Relaxed structures: In(101) on Si-ended La2SiO5(010) (X1 oxyorthosilicate structure)

The metal film is strained to fit the substrate, and the learned potential PET-MAD placed it. DFT then relaxed the substrate's upper half and the film's two nearest planes, with the rest of the film rigid.

The substrate's slab alone (32 La, 80 O and 16 Si atoms), relaxed in r2SCAN+rVV10:
128
Lattice="7.0313 0 0 1.126 17.612 0 0 0 35.4439" pbc="T T F"
O 0.143 1.628 5.527
O 2.552 3.244 5.532
La 7.262 4.058 5.5
O 5.361 5.213 5.526
O 4.222 10.434 5.527
O 6.63 12.05 5.532
La 4.309 12.864 5.5
O 2.408 14.02 5.526
La 2.354 1.111 5.811
La 6.432 9.917 5.811
O 1.194 8.275 6.487
O 5.273 17.081 6.487
La 3.935 4.529 7.015
La 0.982 13.335 7.015
O 1.504 5.578 7.095
O 5.582 14.384 7.095
La 5.957 1.136 7.429
La 3.005 9.942 7.429
O 6.211 3.433 7.473
O 3.258 12.239 7.473
Si 1.456 7.134 7.601
Si 5.534 15.94 7.601
O 3.751 1.999 7.805
O 0.798 10.805 7.805
O 1.385 1.006 8.055
O 5.463 9.812 8.055
O 2.86 7.541 8.376
O 6.939 16.347 8.376
O 7.349 7.122 8.813
O 4.396 15.928 8.813
Si 2.566 1.809 8.922
Si 6.645 10.615 8.922
La 7.137 4.657 9.191
O 4.874 5.478 9.228
La 4.184 13.463 9.191
O 1.921 14.284 9.228
O 2.184 3.332 9.354
O 6.262 12.138 9.354
La 5.084 7.829 9.542
La 2.131 16.635 9.542
O 6.316 0.836 10.131
O 3.363 9.642 10.131
O 2.873 0.88 10.206
O 6.952 9.687 10.206
La 1.556 7.848 10.911
La 5.635 16.654 10.911
O 5.946 3.371 11.02
La 3.622 4.504 10.999
O 2.994 12.177 11.02
La 7.7 13.31 10.999
O 1.389 5.478 11.103
O 5.468 14.284 11.103
Si 6.129 1.794 11.424
Si 3.176 10.6 11.424
O 3.756 7.014 11.508
O 7.834 15.82 11.508
O 6.229 7.628 11.762
O 3.276 16.434 11.762
O 4.873 1.211 12.289
O 1.92 10.017 12.289
O 0.327 1.808 12.521
O 4.405 10.614 12.521
Si 4.974 7.032 12.609
Si 2.021 15.838 12.609
O 2.734 3.408 12.95
La 0.472 4.354 12.977
O 5.166 5.468 13.024
O 6.813 12.215 12.952
La 4.551 13.16 12.98
O 2.212 14.274 13.025
La 2.557 1.002 13.064
La 6.635 9.808 13.064
O 1.086 7.895 13.87
O 4.684 7.956 13.887
O 5.166 16.703 13.875
O 1.733 16.762 13.888
La 6.096 1.167 14.707
La 3.143 9.976 14.708
O 6.27 3.547 14.776
La 3.976 4.197 14.818
O 1.845 5.491 14.823
O 3.317 12.356 14.779
La 1.023 13.002 14.822
O 5.924 14.298 14.825
O 1.434 1.219 15.22
Si 1.474 7.051 15.182
O 5.511 10.024 15.217
Si 5.554 15.857 15.185
O 3.876 1.732 15.387
O 0.921 10.536 15.392
O 2.647 7.842 16.027
O 6.727 16.648 16.03
Si 2.523 1.699 16.309
O 7.314 6.888 16.317
La 5.05 7.523 16.284
Si 6.596 10.505 16.31
O 4.363 15.694 16.32
La 2.099 16.329 16.286
O 4.862 5.23 16.799
O 1.907 14.037 16.805
O 2.469 3.216 16.884
La 7.312 4.431 16.913
O 6.543 12.023 16.883
La 4.359 13.242 16.922
O 6.685 1.972 17.076
O 3.738 10.78 17.075
O 2.412 0.583 17.516
O 6.479 9.388 17.515
O 2.053 5.6 18.448
La 1.673 7.943 18.462
O 4.377 8.014 18.468
O 6.132 14.405 18.455
La 5.761 16.748 18.467
O 1.431 16.825 18.47
La 3.792 4.287 18.62
La 0.844 13.09 18.628
Si 6.411 2.103 18.68
Si 3.449 10.905 18.676
O 6.216 3.719 18.914
O 3.249 12.52 18.918
Si 1.51 0.199 18.973
Si 5.578 9.003 18.973
O 5.071 1.345 19.131
O 2.105 10.147 19.107
O 0.793 1.589 19.448
O 4.854 10.389 19.452
O 6.743 8.277 19.758
O 3.796 17.072 19.756

The strained film alone (48 In atoms), relaxed in r2SCAN+rVV10:
48
Lattice="7.0313 0 0 1.126 17.612 0 0 0 35.4439" pbc="T T F"
In 3.423 7.145 21.803
In 1.084 5.074 21.864
In 6.435 7.573 21.889
In 1.819 9.679 21.914
In 5.16 1.333 22.082
In 1.125 2.134 22.102
In 3.779 12.153 22.12
In 1.946 14.665 22.067
In 5.807 14.86 22.069
In 3.782 17.181 22.075
In 6.854 11.881 22.177
In 4.26 4.221 22.419
In 6.118 5.396 24.508
In 3.035 2.149 24.64
In 4.073 8.069 24.593
In 7.528 8.397 24.6
In 2.008 16.73 24.591
In 5.74 16.866 24.646
In 2.274 5.402 24.651
In 5.396 10.893 24.679
In 2.134 11.093 24.689
In 7.333 13.82 24.719
In 3.896 14.02 24.66
In 6.624 2.126 24.755
In 1.333 1.158 27.193
In 4.849 1.158 27.193
In 3.278 4.093 27.193
In 6.794 4.093 27.193
In 1.708 7.028 27.193
In 5.224 7.028 27.193
In 3.654 9.964 27.193
In 7.169 9.964 27.193
In 2.084 12.899 27.193
In 5.599 12.899 27.193
In 4.029 15.835 27.193
In 7.545 15.835 27.193
In 3.205 0.274 29.892
In 6.721 0.274 29.892
In 1.635 3.21 29.892
In 5.151 3.21 29.892
In 3.58 6.145 29.892
In 7.096 6.145 29.892
In 2.01 9.08 29.892
In 5.526 9.08 29.892
In 3.956 12.016 29.892
In 7.471 12.016 29.892
In 2.386 14.951 29.892
In 5.901 14.951 29.892

The substrate's slab alone (32 La, 80 O and 16 Si atoms), relaxed in r2SCAN+rVV10:
128
Lattice="7.0313 0 0 1.126 17.612 0 0 0 35.4439" pbc="T T F"
O 0.143 1.628 5.527
O 2.552 3.244 5.532
La 7.262 4.058 5.5
O 5.361 5.213 5.526
O 4.222 10.434 5.527
O 6.63 12.05 5.532
La 4.309 12.864 5.5
O 2.408 14.02 5.526
La 2.354 1.111 5.811
La 6.432 9.917 5.811
O 1.194 8.275 6.487
O 5.273 17.081 6.487
La 3.935 4.529 7.015
La 0.982 13.335 7.015
O 1.504 5.578 7.095
O 5.582 14.384 7.095
La 5.957 1.136 7.429
La 3.005 9.942 7.429
O 6.211 3.433 7.473
O 3.258 12.239 7.473
Si 1.456 7.134 7.601
Si 5.534 15.94 7.601
O 3.751 1.999 7.805
O 0.798 10.805 7.805
O 1.385 1.006 8.055
O 5.463 9.812 8.055
O 2.86 7.541 8.376
O 6.939 16.347 8.376
O 7.349 7.122 8.813
O 4.396 15.928 8.813
Si 2.566 1.809 8.922
Si 6.645 10.615 8.922
La 7.137 4.657 9.191
O 4.874 5.478 9.228
La 4.184 13.463 9.191
O 1.921 14.284 9.228
O 2.184 3.332 9.354
O 6.262 12.138 9.354
La 5.084 7.829 9.542
La 2.131 16.635 9.542
O 6.316 0.836 10.131
O 3.363 9.642 10.131
O 2.873 0.88 10.206
O 6.952 9.687 10.206
La 1.556 7.848 10.911
La 5.635 16.654 10.911
O 5.946 3.371 11.02
La 3.622 4.504 10.999
O 2.994 12.177 11.02
La 7.7 13.31 10.999
O 1.389 5.478 11.103
O 5.468 14.284 11.103
Si 6.129 1.794 11.424
Si 3.176 10.6 11.424
O 3.756 7.014 11.508
O 7.834 15.82 11.508
O 6.229 7.628 11.762
O 3.276 16.434 11.762
O 4.873 1.211 12.289
O 1.92 10.017 12.289
O 0.327 1.808 12.521
O 4.405 10.614 12.521
Si 4.974 7.032 12.609
Si 2.021 15.838 12.609
O 2.737 3.406 12.946
O 6.816 12.212 12.946
La 0.471 4.35 12.977
O 5.164 5.467 13.022
La 4.55 13.156 12.977
O 2.211 14.273 13.022
La 2.561 1.004 13.056
La 6.639 9.81 13.056
O 1.094 7.897 13.859
O 4.686 7.958 13.886
O 5.173 16.703 13.859
O 1.733 16.764 13.886
La 6.091 1.167 14.703
La 3.138 9.973 14.703
O 6.263 3.549 14.776
La 3.973 4.194 14.817
O 1.836 5.488 14.814
O 3.311 12.355 14.776
La 1.02 13 14.817
O 5.915 14.294 14.814
O 1.428 1.227 15.205
Si 1.47 7.05 15.171
O 5.506 10.033 15.205
Si 5.549 15.856 15.171
O 3.868 1.726 15.392
O 0.916 10.532 15.392
O 2.641 7.838 16.022
O 6.72 16.643 16.022
Si 2.507 1.699 16.305
O 7.308 6.893 16.305
La 5.041 7.525 16.281
Si 6.586 10.505 16.305
O 4.355 15.699 16.305
La 2.088 16.331 16.281
O 4.854 5.231 16.797
O 1.901 14.037 16.797
O 2.46 3.216 16.881
La 7.304 4.441 16.916
O 6.539 12.023 16.881
La 4.351 13.247 16.916
O 6.687 1.969 17.069
O 3.734 10.775 17.069
O 2.379 0.584 17.51
O 6.457 9.39 17.51
O 2.036 5.598 18.441
La 1.659 7.945 18.45
O 6.115 14.404 18.441
La 5.738 16.751 18.45
O 4.359 8.008 18.465
O 1.407 16.814 18.465
La 3.776 4.278 18.614
La 7.855 13.084 18.614
Si 6.387 2.101 18.666
Si 3.435 10.907 18.666
O 6.197 3.717 18.907
O 3.245 12.523 18.907
Si 1.483 0.193 18.97
Si 5.562 8.999 18.97
O 5.03 1.357 19.086
O 2.077 10.163 19.086
O 0.752 1.575 19.453
O 4.831 10.381 19.453
O 6.735 8.275 19.746
O 3.783 17.081 19.746

The strained film alone (48 In atoms), relaxed in r2SCAN+rVV10:
48
Lattice="7.0313 0 0 1.126 17.612 0 0 0 35.4439" pbc="T T F"
In 1.253 2.833 22.362
In 4.768 2.833 22.362
In 3.198 5.768 22.362
In 6.714 5.768 22.362
In 1.628 8.704 22.362
In 5.144 8.704 22.362
In 3.573 11.639 22.362
In 7.089 11.639 22.362
In 2.003 14.575 22.362
In 5.519 14.575 22.362
In 3.949 17.51 22.362
In 7.465 17.51 22.362
In 3.054 1.877 24.923
In 6.57 1.877 24.923
In 1.484 4.812 24.923
In 5 4.812 24.923
In 3.43 7.748 24.923
In 6.945 7.748 24.923
In 1.859 10.683 24.923
In 5.375 10.683 24.923
In 3.805 13.619 24.923
In 7.321 13.619 24.923
In 2.235 16.554 24.923
In 5.75 16.554 24.923
In 1.373 1.015 27.435
In 4.889 1.015 27.435
In 3.319 3.951 27.435
In 6.834 3.951 27.435
In 1.748 6.886 27.435
In 5.264 6.886 27.435
In 3.694 9.821 27.435
In 7.21 9.821 27.435
In 2.124 12.757 27.435
In 5.639 12.757 27.435
In 4.069 15.692 27.435
In 7.585 15.692 27.435
In 3.245 0.132 30.134
In 6.761 0.132 30.134
In 1.675 3.067 30.134
In 5.191 3.067 30.134
In 3.621 6.003 30.134
In 7.136 6.003 30.134
In 2.05 8.938 30.134
In 5.566 8.938 30.134
In 3.996 11.873 30.134
In 7.512 11.873 30.134
In 2.426 14.809 30.134
In 5.941 14.809 30.134
